Relaxed structures: In0.4375Ga0.5625As0.375Sb0.625/In0.1875Al0.8125As on In0.625Al0.375As(001)

Each layer is strained to the substrate's lattice, and an alloy is one quasirandom cell.

Bulk In0.1875Al0.8125As, strained in its (001) plane (In0.1875Al0.8125As), relaxed in r2SCAN+rVV10:
{"group": "Pmm2", "cell": {"a": 8.383, "b": 8.383, "c": 11.088}, "sites": [["Al", "1a", 0, 0, 0.0631], ["Al", "1a", 0, 0, 0.5633], ["Al", "1b", 0, 0.5, 0.0629], ["Al", "1b", 0, 0.5, 0.5626], ["Al", "1d", 0.5, 0.5, 0.0616], ["Al", "4i", 0.2445, 0.2519, 0.3102], ["Al", "4i", 0.2447, 0.2517, 0.8148], ["As", "2e", 0.2372, 0, 0.1931], ["As", "2e", 0.2385, 0, 0.6954], ["As", "2f", 0.2371, 0.5, 0.6933], ["As", "2f", 0.2487, 0.5, 0.1854], ["As", "2g", 0, 0.25, 0.9417], ["As", "2g", 0, 0.2513, 0.4393], ["As", "2h", 0.5, 0.2498, 0.4216], ["As", "2h", 0.5, 0.2615, 0.9297], ["In", "1c", 0.5, 0, 0.0623], ["In", "1c", 0.5, 0, 0.5627], ["In", "1d", 0.5, 0.5, 0.5624]]}

A superlattice of the two layers (20 Al, 31 As, 14 Ga, 14 In and 17 Sb atoms), relaxed in r2SCAN:
96
Lattice="8.3835 0 0 0 8.3835 0 0 0 35.5832" pbc="T T T"
Ga 0.044 4.197 0.62
Ga 4.128 4.195 0.669
Ga 0.113 8.38 0.698
In 4.092 8.379 0.751
Sb 6.294 4.196 2.098
Sb 6.416 0 2.239
Sb 2.063 4.201 2.289
As 1.975 8.37 2.324
Ga 2.032 1.996 3.756
Ga 2.03 6.382 3.807
In 6.361 2.154 3.926
In 6.36 6.234 3.933
Sb 4.054 2.051 5.385
Sb 4.073 6.346 5.427
Sb 0.163 2.145 5.587
Sb 0.136 6.234 5.632
In 4.046 4.181 7.117
Ga 0.198 4.169 7.226
In 4.148 0.029 7.255
In 0.036 0.02 7.356
Sb 6.37 4.104 8.654
As 6.243 0.1 8.818
As 2.061 4.186 8.813
As 2.136 8.377 8.918
Ga 2.153 2.115 10.203
Ga 2.143 6.256 10.208
Ga 6.227 2.047 10.296
In 6.232 6.341 10.306
As 4.144 2.159 11.641
As 4.046 6.211 11.727
Sb 0.05 2.06 11.786
Sb 0.137 6.323 11.876
Ga 4.104 4.164 13.083
In 4.047 0.016 13.217
Ga 0.049 4.167 13.322
Ga 0.189 0.027 13.448
Sb 6.202 4.19 14.635
Sb 6.343 0.001 14.769
Sb 2.152 4.165 14.866
As 2.084 0.017 15.008
Ga 2.129 2.036 16.434
Ga 2.122 6.341 16.395
In 6.251 2.143 16.468
In 6.25 6.241 16.465
Sb 0.095 2.196 18.066
Sb 0.101 6.186 18.051
Sb 4.078 6.306 18.139
Sb 4.091 2.076 18.158
Al 4.137 4.196 19.707
In 0.009 8.379 19.718
Al 4.154 8.378 19.748
Al 0.047 4.194 19.76
As 6.259 4.194 21.048
As 2.118 4.193 21.15
As 2.187 8.381 21.213
As 6.174 8.379 21.153
Al 2.138 2.105 22.505
Al 6.232 2.113 22.452
Al 2.138 6.278 22.508
Al 6.232 6.269 22.458
As 8.365 2.098 23.706
As 8.366 6.285 23.709
As 4.199 2.107 23.905
As 4.198 6.277 23.908
Al 4.196 0 25.273
In 8.372 0.001 25.27
Al 4.193 4.191 25.267
In 8.374 4.191 25.274
As 2.195 0 26.73
As 6.182 0.001 26.738
As 2.206 4.191 26.713
As 6.17 4.192 26.718
Al 2.148 2.108 28.058
Al 6.234 2.108 28.054
Al 2.148 6.276 28.058
Al 6.234 6.276 28.054
As 8.378 2.186 29.299
As 8.378 6.199 29.3
As 4.198 2.096 29.477
As 4.198 6.289 29.478
Al 8.375 4.191 30.737
Al 4.2 0.001 30.827
In 8.375 0.001 30.774
Al 4.205 4.192 30.824
As 2.068 4.191 32.103
As 2.184 0.002 32.225
As 6.322 4.191 32.166
As 6.201 0.002 32.267
Al 2.097 2.129 33.489
Al 2.096 6.256 33.485
Al 6.296 2.116 33.563
Al 6.297 6.269 33.557
As 4.158 2.185 34.84
As 4.16 6.198 34.832
As 0.046 2.082 34.874
As 0.044 6.304 34.867
